Relaxed structures: Zn(0001) on Al2O3(0001) (corundum structure)

The metal film is strained to fit the substrate, and the learned potential PET-MAD placed it. DFT then relaxed the substrate's upper half and the film's two nearest planes, with the rest of the film rigid.

The strained film alone (52 Zn atoms), relaxed in r2SCAN+rVV10:
52
Lattice="9.5042 0 0 -4.7521 8.2309 0 0 0 27.729" pbc="T T F"
Zn 3.989 0.114 15.04
Zn 6.549 0.747 15.009
Zn -0.399 1.379 15.03
Zn 2.158 2.015 14.998
Zn 4.721 2.644 15.032
Zn 7.277 3.276 15.039
Zn 0.333 3.914 14.996
Zn 2.894 4.546 15.043
Zn 5.452 5.179 15
Zn -1.494 5.809 14.995
Zn 1.06 6.443 15.001
Zn 3.623 7.08 15.025
Zn -3.325 7.709 15.026
Zn 2.525 0.536 17.39
Zn 5.085 1.169 17.399
Zn 7.644 1.801 17.398
Zn 0.701 2.437 17.386
Zn 3.252 3.065 17.391
Zn 5.814 3.705 17.394
Zn -1.128 4.335 17.39
Zn 1.426 4.969 17.385
Zn 3.989 5.599 17.394
Zn -2.956 6.231 17.389
Zn -0.398 6.863 17.386
Zn 2.156 7.497 17.39
Zn 4.718 8.133 17.399
Zn 3.988 0.113 19.704
Zn 6.547 0.746 19.704
Zn -0.399 1.379 19.704
Zn 2.16 2.012 19.704
Zn 4.719 2.646 19.704
Zn 7.278 3.279 19.704
Zn 0.332 3.912 19.704
Zn 2.891 4.545 19.704
Zn 5.45 5.178 19.704
Zn -1.495 5.811 19.704
Zn 1.063 6.444 19.704
Zn 3.622 7.077 19.704
Zn -3.323 7.711 19.704
Zn 2.526 0.535 22.075
Zn 5.084 1.168 22.075
Zn 7.643 1.801 22.075
Zn 0.698 2.434 22.075
Zn 3.257 3.068 22.075
Zn 5.815 3.701 22.075
Zn -1.13 4.334 22.075
Zn 1.429 4.967 22.075
Zn 3.988 5.6 22.075
Zn -2.958 6.233 22.075
Zn -0.399 6.867 22.075
Zn 2.16 7.5 22.075
Zn 4.719 8.133 22.075

The substrate's slab alone (32 Al and 48 O atoms), relaxed in r2SCAN+rVV10:
80
Lattice="9.5042 0 0 -4.7521 8.2309 0 0 0 27.729" pbc="T T F"
Al -0.002 2.741 5.5
Al 4.75 2.741 5.5
Al -2.378 6.857 5.5
Al 2.374 6.857 5.5
O 1.569 0.101 5.658
O 6.321 0.101 5.658
O 3.876 1.307 5.658
O 8.628 1.307 5.658
O 1.678 2.702 5.659
O 6.43 2.702 5.659
O -0.807 4.216 5.658
O 3.945 4.216 5.658
O 1.5 5.422 5.658
O 6.252 5.422 5.658
O -0.698 6.817 5.659
O 4.054 6.817 5.659
Al 2.375 4.114 6.536
Al 7.127 4.114 6.536
Al -0.002 8.229 6.536
Al 4.75 8.229 6.536
Al 2.375 1.37 6.803
Al 7.127 1.37 6.803
Al -0.001 5.486 6.803
Al 4.751 5.486 6.803
O 0.735 1.281 7.804
O 5.487 1.281 7.804
O -1.635 2.836 7.804
O 3.117 2.836 7.804
O 0.897 4.111 7.804
O 5.649 4.111 7.804
O -1.641 5.396 7.804
O 3.111 5.396 7.804
O -4.011 6.952 7.804
O 0.742 6.952 7.804
O -1.479 8.226 7.804
O 3.273 8.226 7.804
Al 0 2.744 8.661
Al 4.752 2.744 8.661
Al -2.376 6.859 8.661
Al 2.376 6.859 8.661
Al 0 -0.001 9.115
Al 4.752 -0.001 9.115
Al -2.376 4.115 9.115
Al 2.376 4.115 9.115
O -0.735 1.46 9.988
O 4.017 1.46 9.988
O 1.478 2.749 9.988
O 6.23 2.749 9.988
O -0.745 4.021 9.988
O 4.007 4.021 9.988
O -3.111 5.575 9.988
O 1.641 5.575 9.988
O -0.898 6.864 9.988
O 3.854 6.864 9.988
O -3.121 8.136 9.988
O 1.631 8.136 9.988
Al 2.375 1.371 10.989
Al 7.127 1.371 10.989
Al -0.001 5.486 10.989
Al 4.751 5.486 10.989
Al -0.001 2.743 11.26
Al 4.751 2.743 11.26
Al -2.377 6.858 11.26
Al 2.375 6.858 11.26
O 3.071 0.039 12.133
O 7.823 0.039 12.133
O 0.874 1.434 12.133
O 5.626 1.434 12.133
O 3.18 2.639 12.133
O 7.932 2.639 12.133
O 0.695 4.155 12.133
O 5.447 4.155 12.133
O -1.502 5.549 12.133
O 3.25 5.549 12.133
O 0.804 6.754 12.133
O 5.556 6.754 12.133
Al 2.375 4.114 12.281
Al 7.127 4.114 12.281
Al -0.001 8.23 12.281
Al 4.751 8.23 12.281

The strained film alone (52 Zn atoms), relaxed in r2SCAN+rVV10:
52
Lattice="9.5042 0 0 -4.7521 8.2309 0 0 0 27.729" pbc="T T F"
Zn 3.967 0.064 14.518
Zn 6.525 0.697 14.518
Zn -0.42 1.33 14.518
Zn 2.139 1.963 14.518
Zn 4.698 2.596 14.518
Zn 7.257 3.229 14.518
Zn 0.311 3.863 14.518
Zn 2.87 4.496 14.518
Zn 5.429 5.129 14.518
Zn -1.517 5.762 14.518
Zn 1.042 6.395 14.518
Zn 3.601 7.028 14.518
Zn -3.344 7.661 14.518
Zn 2.506 0.486 16.92
Zn 5.064 1.119 16.92
Zn 7.623 1.752 16.92
Zn 0.678 2.385 16.92
Zn 3.237 3.019 16.92
Zn 5.796 3.652 16.92
Zn -1.15 4.285 16.92
Zn 1.409 4.918 16.92
Zn 3.968 5.551 16.92
Zn -2.978 6.184 16.92
Zn -0.419 6.817 16.92
Zn 2.14 7.451 16.92
Zn 4.699 8.084 16.92
Zn 3.968 0.065 19.259
Zn 6.527 0.699 19.259
Zn -0.418 1.332 19.259
Zn 2.141 1.965 19.259
Zn 4.699 2.598 19.259
Zn 7.258 3.231 19.259
Zn 0.313 3.864 19.259
Zn 2.872 4.497 19.259
Zn 5.431 5.131 19.259
Zn -1.515 5.764 19.259
Zn 1.044 6.397 19.259
Zn 3.603 7.03 19.259
Zn -3.343 7.663 19.259
Zn 2.506 0.487 21.629
Zn 5.065 1.121 21.629
Zn 7.624 1.754 21.629
Zn 0.678 2.387 21.629
Zn 3.237 3.02 21.629
Zn 5.796 3.653 21.629
Zn -1.149 4.286 21.629
Zn 1.41 4.92 21.629
Zn 3.968 5.553 21.629
Zn -2.977 6.186 21.629
Zn -0.418 6.819 21.629
Zn 2.141 7.452 21.629
Zn 4.699 8.085 21.629
